Relaxed crystal structures

PbTeO3 (C2/c), relaxed in r2SCAN:
{"group": "C2/c", "cell": {"a": 26.738, "b": 4.693, "c": 18.215, "beta": 107.29}, "sites": [["Pb", "8f", 0.0661, 0.2233, 0.0468], ["Pb", "8f", 0.1599, 0.2634, 0.9123], ["Pb", "8f", 0.1835, 0.1841, 0.2378], ["Te", "8f", 0.0487, 0.2245, 0.3697], ["Te", "8f", 0.0686, 0.2612, 0.706], ["Te", "8f", 0.2068, 0.3254, 0.5959], ["O", "8f", 0.0222, 0.1718, 0.4539], ["O", "8f", 0.0587, 0.3806, 0.8739], ["O", "8f", 0.0649, 0.347, 0.1872], ["O", "8f", 0.0952, 0.1691, 0.6244], ["O", "8f", 0.1187, 0.145, 0.4248], ["O", "8f", 0.1347, 0.2403, 0.7814], ["O", "8f", 0.1805, 0.3093, 0.1022], ["O", "8f", 0.2212, 0.2285, 0.7013], ["O", "8f", 0.223, 0.087, 0.3931]]}

La4O5Te (I-4), relaxed in r2SCAN:
{"group": "I-4", "cell": {"a": 9.86, "c": 4.115}, "sites": [["La", "8g", 0.2169, 0.5905, 0.046], ["Te", "2a", 0, 0, 0], ["O", "2c", 0, 0.5, 0.25], ["O", "8g", 0.2017, 0.3471, 0.939]]}

Ac4O5Te (P-3m1), relaxed in r2SCAN:
{"group": "P-3m1", "cell": {"a": 4.201, "c": 14.071}, "sites": [["Ac", "2d", "1/3", "2/3", 0.1056], ["Ac", "2d", "1/3", "2/3", 0.6696], ["Te", "1b", 0, 0, 0.5], ["O", "1a", 0, 0, 0], ["O", "2d", "1/3", "2/3", 0.2827], ["O", "2d", "1/3", "2/3", 0.8479]]}

Y4O5Te (P-3m1), relaxed in r2SCAN:
{"group": "P-3m1", "cell": {"a": 3.788, "c": 12.945}, "sites": [["Y", "2d", "1/3", "2/3", 0.1077], ["Y", "2d", "1/3", "2/3", 0.6726], ["Te", "1b", 0, 0, 0.5], ["O", "1a", 0, 0, 0], ["O", "2d", "1/3", "2/3", 0.2837], ["O", "2d", "1/3", "2/3", 0.8496]]}
